Relaxed structures from a DFT study of WF6 adsorbed on Ge(100)-(2×1), with one H on each dimer atom

They can include metastable forms and reference structures, such as a clean host or a free molecule. Learned potentials proposed many of the starting structures, and made any amorphous part.

A slab (F6Ge56H24W), relaxed in r2SCAN+rVV10 with the first 32 atoms held:
87
Lattice="11.3135 0 0 0 11.3135 0 0 0 32" pbc="T T F"
H 3.677 0.849 5.007
H 9.331 0.846 5
H 4.808 1.98 5.007
H 10.467 1.982 5
H 0.846 3.674 5
H 6.505 3.677 5.007
H 1.982 4.811 5
H 7.637 4.808 5.007
H 3.674 6.503 5
H 9.334 6.505 5.007
H 4.811 7.639 5
H 10.465 7.637 5.007
H 0.849 9.334 5.007
H 6.503 9.331 5
H 1.98 10.465 5.007
H 7.639 10.467 5
Ge 2.828 0 5.937
Ge 8.485 0 5.937
Ge 0 2.828 5.937
Ge 5.657 2.828 5.937
Ge 2.828 5.657 5.937
Ge 8.485 5.657 5.937
Ge 0 8.485 5.937
Ge 5.657 8.485 5.937
Ge 1.414 1.414 7.352
Ge 7.071 1.414 7.352
Ge 4.243 4.243 7.352
Ge 9.899 4.243 7.352
Ge 1.414 7.071 7.352
Ge 7.071 7.071 7.352
Ge 4.243 9.899 7.352
Ge 9.899 9.899 7.352
Ge 11.289 0.022 8.759
Ge 8.507 2.805 8.759
Ge 2.807 2.851 8.758
Ge 0.022 5.636 8.759
Ge 5.634 5.678 8.759
Ge 2.849 8.463 8.758
Ge 8.463 8.509 8.759
Ge 5.681 11.291 8.759
Ge 4.246 1.415 10.083
Ge 7.07 4.239 10.083
Ge 9.9 7.074 10.084
Ge 1.411 9.899 10.083
Ge 9.896 1.411 10.257
Ge 1.414 4.243 10.253
Ge 4.242 7.071 10.253
Ge 7.074 9.903 10.257
Ge 2.828 0 11.439
Ge 8.485 5.657 11.439
Ge 5.66 2.826 11.451
Ge 11.311 8.488 11.451
Ge 8.485 0 11.729
Ge 11.312 2.827 11.711
Ge 2.828 5.657 11.715
Ge 5.658 8.486 11.711
Ge 1.497 1.331 12.995
Ge 6.988 1.497 13.02
Ge 4.325 4.16 13.003
Ge 9.816 4.326 12.995
Ge 7.154 6.987 12.995
Ge 1.332 7.153 13.004
Ge 9.982 9.816 13.02
Ge 4.159 9.982 12.994
Ge 5.113 0.53 14.263
Ge 3.354 2.298 14.26
Ge 7.955 3.371 14.263
Ge 6.187 5.131 14.26
Ge 10.783 6.183 14.26
Ge 9.015 7.942 14.263
Ge 2.302 9.016 14.26
Ge 0.543 10.784 14.263
F 8.484 0.001 15.62
H 5.454 0.133 15.706
H 2.971 2.673 15.701
H 8.352 3.03 15.707
H 5.811 5.514 15.701
H 11.158 5.8 15.701
H 8.618 8.283 15.706
H 2.686 8.64 15.701
H 0.202 11.181 15.706
W 8.483 0 17.474
F 7.178 1.3 17.475
F 9.783 1.305 17.457
F 7.183 10.008 17.454
F 9.789 10.013 17.474
F 8.482 11.312 19.314

A slab (F6Ge56H24W), relaxed in r2SCAN+rVV10 with the first 32 atoms held:
87
Lattice="11.3135 0 0 0 11.3135 0 0 0 32" pbc="T T F"
H 3.677 0.849 5.007
H 9.331 0.846 5
H 4.808 1.98 5.007
H 10.467 1.982 5
H 0.846 3.674 5
H 6.505 3.677 5.007
H 1.982 4.811 5
H 7.637 4.808 5.007
H 3.674 6.503 5
H 9.334 6.505 5.007
H 4.811 7.639 5
H 10.465 7.637 5.007
H 0.849 9.334 5.007
H 6.503 9.331 5
H 1.98 10.465 5.007
H 7.639 10.467 5
Ge 2.828 0 5.937
Ge 8.485 0 5.937
Ge 0 2.828 5.937
Ge 5.657 2.828 5.937
Ge 2.828 5.657 5.937
Ge 8.485 5.657 5.937
Ge 0 8.485 5.937
Ge 5.657 8.485 5.937
Ge 1.414 1.414 7.352
Ge 7.071 1.414 7.352
Ge 4.243 4.243 7.352
Ge 9.899 4.243 7.352
Ge 1.414 7.071 7.352
Ge 7.071 7.071 7.352
Ge 4.243 9.899 7.352
Ge 9.899 9.899 7.352
Ge 11.289 0.023 8.759
Ge 8.505 2.807 8.76
Ge 2.808 2.851 8.759
Ge 0.024 5.634 8.759
Ge 5.635 5.678 8.76
Ge 2.851 8.461 8.759
Ge 8.462 8.51 8.759
Ge 5.678 11.293 8.76
Ge 4.245 1.417 10.088
Ge 7.068 4.24 10.088
Ge 9.901 7.073 10.079
Ge 1.412 9.898 10.079
Ge 9.895 1.414 10.255
Ge 1.418 4.243 10.255
Ge 4.242 7.068 10.255
Ge 7.071 9.903 10.255
Ge 8.487 5.66 11.439
Ge -0.001 8.486 11.446
Ge 2.826 11.312 11.44
Ge 5.656 2.829 11.46
Ge 8.481 0.004 11.723
Ge 0 2.829 11.71
Ge 2.831 5.654 11.723
Ge 5.656 8.486 11.711
Ge 1.493 1.329 12.994
Ge 6.986 1.499 13.023
Ge 4.326 4.159 13.025
Ge 9.819 4.329 12.993
Ge 7.157 6.992 12.994
Ge 1.33 7.154 13.004
Ge 9.982 9.817 13.003
Ge 4.157 9.98 12.995
Ge 5.113 0.521 14.269
Ge 3.346 2.288 14.269
Ge 7.965 3.371 14.267
Ge 6.199 5.139 14.269
Ge 10.78 6.188 14.261
Ge 9.015 7.954 14.261
Ge 2.296 9.018 14.261
Ge 0.531 10.783 14.261
H 5.48 0.11 15.704
H 2.932 2.652 15.704
H 8.38 3.002 15.7
H 5.834 5.554 15.703
H 11.156 5.805 15.702
H 8.633 8.33 15.702
H 2.679 8.642 15.702
H 0.155 11.166 15.702
F 5.639 2.855 16.443
F 6.987 1.413 18.126
F 7.16 4.01 18.213
F 4.393 1.574 18.336
W 5.778 2.79 18.291
F 4.568 4.171 18.407
F 5.917 2.725 20.124
